Relaxed structures: SrMg5P4

In SrMg5P4, every Sr atom was replaced by Ca or Ba. Each began in the structure of SrMg5P4, and the atoms and the lattice relaxed within its symmetry.

SrMg5P4 (P-3m1), relaxed in SG4 (VASP):
{"group": "P-3m1", "cell": {"a": 4.202, "c": 13.604}, "sites": [["Mg", "1b", 0, 0, 0.5], ["Mg", "2d", "1/3", "2/3", 0.1976], ["Mg", "2d", "1/3", "2/3", 0.6652], ["P", "2d", "1/3", "2/3", 0.3922], ["P", "2d", "1/3", "2/3", 0.86], ["Sr", "1a", 0, 0, 0]]}

SrMg5P4 (P-3m1), relaxed in r2SCAN+SOC (our DFT code):
{"group": "P-3m1", "cell": {"a": 4.221, "c": 13.798}, "sites": [["Mg", "1b", 0, 0, 0.5], ["Mg", "2d", "1/3", "2/3", 0.1974], ["Mg", "2d", "1/3", "2/3", 0.6661], ["P", "2d", "1/3", "2/3", 0.3894], ["P", "2d", "1/3", "2/3", 0.8586], ["Sr", "1a", 0, 0, 0]]}

SrMg5P4 (P-3m1), relaxed in optB88-vdW (SIESTA):
{"group": "P-3m1", "cell": {"a": 4.255, "c": 13.845}, "sites": [["Mg", "1b", 0, 0, 0.5], ["Mg", "2d", "1/3", "2/3", 0.1963], ["Mg", "2d", "1/3", "2/3", 0.6668], ["P", "2d", "1/3", "2/3", 0.3899], ["P", "2d", "1/3", "2/3", 0.8607], ["Sr", "1a", 0, 0, 0]]}

CaMg5P4 (P-3m1), relaxed in SG4 (VASP):
{"group": "P-3m1", "cell": {"a": 4.17, "c": 13.297}, "sites": [["Ca", "1a", 0, 0, 0], ["Mg", "1b", 0, 0, 0.5], ["Mg", "2d", "1/3", "2/3", 0.1894], ["Mg", "2d", "1/3", "2/3", 0.6704], ["P", "2d", "1/3", "2/3", 0.3892], ["P", "2d", "1/3", "2/3", 0.8703]]}

CaMg5P4 (P-3m1), relaxed in r2SCAN+SOC (our DFT code):
{"group": "P-3m1", "cell": {"a": 4.187, "c": 13.491}, "sites": [["Ca", "1a", 0, 0, 0], ["Mg", "1b", 0, 0, 0.5], ["Mg", "2d", "1/3", "2/3", 0.1894], ["Mg", "2d", "1/3", "2/3", 0.6709], ["P", "2d", "1/3", "2/3", 0.3864], ["P", "2d", "1/3", "2/3", 0.8684]]}

BaMg5P4 (P-3m1), relaxed in PBEsol (VASP):
{"group": "P-3m1", "cell": {"a": 4.24, "c": 13.975}, "sites": [["Ba", "1a", 0, 0, 0], ["Mg", "1b", 0, 0, 0.5], ["Mg", "2d", "1/3", "2/3", 0.205], ["Mg", "2d", "1/3", "2/3", 0.6608], ["P", "2d", "1/3", "2/3", 0.3943], ["P", "2d", "1/3", "2/3", 0.8504]]}

BaMg5P4 (P-3m1), relaxed in LDA (GPAW):
{"group": "P-3m1", "cell": {"a": 4.201, "c": 13.866}, "sites": [["Ba", "1a", 0, 0, 0], ["Mg", "1b", 0, 0, 0.5], ["Mg", "2d", "1/3", "2/3", 0.2054], ["Mg", "2d", "1/3", "2/3", 0.6605], ["P", "2d", "1/3", "2/3", 0.3944], ["P", "2d", "1/3", "2/3", 0.8496]]}

BaMg5P4 (P-3m1), relaxed in SG4 (VASP):
{"group": "P-3m1", "cell": {"a": 4.232, "c": 13.922}, "sites": [["Ba", "1a", 0, 0, 0], ["Mg", "1b", 0, 0, 0.5], ["Mg", "2d", "1/3", "2/3", 0.2056], ["Mg", "2d", "1/3", "2/3", 0.6601], ["P", "2d", "1/3", "2/3", 0.3954], ["P", "2d", "1/3", "2/3", 0.8503]]}

BaMg5P4 (P-3m1), relaxed in r2SCAN+SOC (our DFT code):
{"group": "P-3m1", "cell": {"a": 4.255, "c": 14.151}, "sites": [["Ba", "1a", 0, 0, 0], ["Mg", "1b", 0, 0, 0.5], ["Mg", "2d", "1/3", "2/3", 0.2059], ["Mg", "2d", "1/3", "2/3", 0.6608], ["P", "2d", "1/3", "2/3", 0.3926], ["P", "2d", "1/3", "2/3", 0.8482]]}

BaMg5P4 (P-3m1), relaxed in HSE06 (VASP):
{"group": "P-3m1", "cell": {"a": 4.247, "c": 14.081}, "sites": [["Ba", "1a", 0, 0, 0], ["Mg", "1b", 0, 0, 0.5], ["Mg", "2d", "1/3", "2/3", 0.2058], ["Mg", "2d", "1/3", "2/3", 0.6606], ["P", "2d", "1/3", "2/3", 0.3933], ["P", "2d", "1/3", "2/3", 0.8487]]}

BaMg5P4 (P-3m1), relaxed in optB88-vdW (SIESTA):
{"group": "P-3m1", "cell": {"a": 4.29, "c": 14.19}, "sites": [["Ba", "1a", 0, 0, 0], ["Mg", "1b", 0, 0, 0.5], ["Mg", "2d", "1/3", "2/3", 0.2046], ["Mg", "2d", "1/3", "2/3", 0.6618], ["P", "2d", "1/3", "2/3", 0.393], ["P", "2d", "1/3", "2/3", 0.8504]]}
